Relaxed surfaces of V2Cd3O8 (P4332)

Miller indices refer to the conventional cell with roughly a = 8.9 Å. A slab's termination, or an adsorbate's site, needn't be the most stable one. Unless it was free, the lattice is the bulk crystal's, which may come from another functional.

A (111) slab (48 Cd, 128 O and 32 V atoms), relaxed in r2SCAN+U with the first 87 atoms held:
208
Lattice="12.4935 0 0 6.2467 10.8197 0 0 0 37.3074" pbc="T T F"
O 15.483 5.322 14.726
O 9.361 5.57 14.726
O 12.636 10.747 14.726
O 12.502 5.618 14.76
O 11.107 8.003 14.76
O 13.871 8.019 14.76
O 2.98 0.285 14.979
O 7.993 2.444 14.993
O 10.756 2.439 14.979
O 4.367 2.676 14.993
O 13.996 2.739 15.027
O 6.381 5.7 14.993
O 5.003 8.096 14.979
O 7.867 8.149 15.027
O 15.617 10.752 15.027
O 0 0 15.075
Cd 6.095 1.716 16.031
Cd 7.96 4.421 16.031
Cd 4.685 4.683 16.031
Cd 13.904 4.771 16.278
Cd 9.673 7.213 16.278
Cd 13.904 9.655 16.278
Cd 12.342 1.891 16.526
Cd 17.179 9.743 16.526
Cd 7.96 10.006 16.526
O 7.749 0.868 17.529
O 6.247 3.607 17.481
O 3.123 3.675 17.529
O 7.867 6.277 17.529
O 10.613 0.931 17.563
O 1.746 1.163 17.563
O 4.51 1.168 17.577
O 9.227 3.321 17.577
O 5.003 6.33 17.577
O 6.381 8.726 17.563
O 12.636 3.679 17.83
O 11.107 6.423 17.796
O 13.871 6.408 17.796
O 12.502 8.809 17.796
O 9.361 8.856 17.83
O 15.483 9.104 17.83
V 9.187 1.697 18.116
V 3.123 2.015 18.116
V 6.43 7.107 18.116
V 12.493 7.213 18.415
Cd 5.944 0 18.828
Cd 9.522 5.147 18.828
Cd 3.275 5.672 18.828
V 6.247 3.607 19.241
V 12.677 3.713 19.541
V 9.37 8.804 19.541
V 15.433 9.122 19.541
O 9.236 1.716 19.827
O 3.114 1.963 19.827
O 6.39 7.141 19.827
O 6.256 2.011 19.86
O 4.86 4.397 19.86
O 7.624 4.412 19.86
O 12.628 2.094 20.094
O 11.25 4.489 20.079
O 14.114 4.542 20.127
O 9.37 7.145 20.127
O 15.474 7.498 20.079
O 7.993 9.657 20.094
O 10.756 9.652 20.079
O 16.86 9.889 20.094
O 13.996 9.952 20.127
O 12.493 7.213 20.176
Cd 1.713 0.814 21.131
Cd 10.932 1.077 21.131
Cd 6.095 8.929 21.131
Cd 7.657 1.164 21.378
Cd 3.427 3.607 21.378
Cd 7.657 6.049 21.378
Cd 10.932 6.136 21.626
Cd 14.207 6.399 21.626
Cd 12.342 9.104 21.626
O 0 0 22.581
O 9.37 0.068 22.63
O 1.621 2.671 22.63
O 7.749 8.081 22.63
O 11.25 2.724 22.678
O 12.628 5.12 22.663
O 10.613 8.144 22.663
O 14.239 8.376 22.663
O 17.003 8.381 22.678
O 9.227 10.535 22.678
O 0 0 7.301
O 4.896 2.758 7.639
O 7.657 2.862 7.639
O 6.187 5.201 7.639
O 15.39 5.086 7.768
O 9.203 5.768 7.768
O 12.887 10.786 7.768
V 6.247 3.607 8.184
Cd 3.352 1.667 8.536
Cd 9.374 2.069 8.536
Cd 6.015 7.083 8.536
V 0 0 8.885
V 6.537 0.018 9.347
V 2.994 5.149 9.347
V 9.209 5.652 9.347
O 10.965 0.774 9.423
O 1.435 0.937 9.423
O 6.341 9.108 9.423
O 4.981 0.709 9.807
O 9.389 3.959 9.807
O 4.371 6.152 9.807
O 14.019 5.957 9.934
O 10.643 6.52 9.934
O 12.819 9.162 9.934
O 8.017 0.899 9.978
O 3.017 3.428 9.978
O 6.247 3.607 10.046
O 7.707 6.493 9.978
Cd 12.24 5.39 10.978
Cd 14.199 7.905 10.978
Cd 11.042 8.344 10.978
Cd 9.715 0.168 11.199
Cd 1.534 2.322 11.199
Cd 7.491 8.33 11.199
Cd 4.741 2.441 11.309
Cd 8.009 2.885 11.309
Cd 5.99 5.493 11.309
O 6.439 1.48 12.448
O 13.961 4.423 12.432
O 4.309 4.503 12.448
O 7.992 4.837 12.448
O 12.493 7.213 12.43
O 9.343 7.337 12.432
O 14.176 9.879 12.432
O 10.745 4.781 12.466
O 15.474 6.915 12.466
O 11.261 9.943 12.466
O 12.522 1.586 12.65
O 9.366 1.734 12.739
O 3.066 1.841 12.739
O 6.309 7.244 12.739
O 7.607 10.002 12.65
O 17.352 10.051 12.65
V 15.406 5.273 13.01
V 9.357 5.661 13.01
V 12.718 10.706 13.01
V 0 0 13.308
Cd 12.183 3.61 13.726
Cd 15.769 8.746 13.726
Cd 9.528 9.284 13.726
V 12.493 7.213 14.168
V 9.366 1.601 14.442
V 2.95 1.908 14.442
V 6.424 7.311 14.442
O 6.307 0.045 22.884
O 4.864 2.831 22.909
O 7.609 2.797 22.909
O 6.266 5.191 22.909
O 3.132 5.335 22.884
O 9.301 5.44 22.884
V 12.664 3.512 23.205
V 9.203 8.916 23.205
V 15.614 9.212 23.205
V 6.247 3.607 23.577
Cd 3.339 1.561 23.915
Cd 9.472 2.111 23.915
Cd 5.929 7.148 23.915
V 0 0 24.355
V 6.385 0.008 24.599
V 3.061 5.286 24.599
V 9.294 5.526 24.599
O 12.491 3.556 24.908
O 9.328 9.044 24.908
O 15.662 9.039 24.908
O 1.352 0.839 25.021
O 11.091 0.751 25.021
O 6.297 9.23 25.021
O 7.809 0.851 25.07
O 3.079 3.631 25.07
O 7.852 6.338 25.07
O 4.937 0.788 25.22
O 9.343 3.882 25.22
O 4.46 6.15 25.22
O 14.189 6.065 25.22
O 10.651 6.319 25.22
O 12.641 9.256 25.22
O 6.247 3.607 25.319
Cd 13.984 2.629 26.24
Cd 7.778 8.214 26.24
Cd 15.718 10.796 26.24
Cd 11.814 4.965 26.532
Cd 14.78 7.749 26.532
Cd 10.886 8.925 26.532
Cd 5.288 1.959 27.028
Cd 8.153 3.6 27.028
Cd 5.299 5.261 27.028
O 13.582 4.151 27.649
O 9.298 7.802 27.649
O 14.601 9.687 27.649
O 7.431 1.729 27.803
O 4.029 3.52 27.803
O 10.013 4.949 27.816
O 7.281 5.571 27.803
O 15.695 6.197 27.816
O 11.773 10.493 27.816
V 7.148 0.028 28.363
V 2.697 4.615 28.363
V 8.896 6.177 28.363
O 15.07 4.602 29.938
O 8.944 6.287 29.938
O 13.467 10.75 29.938
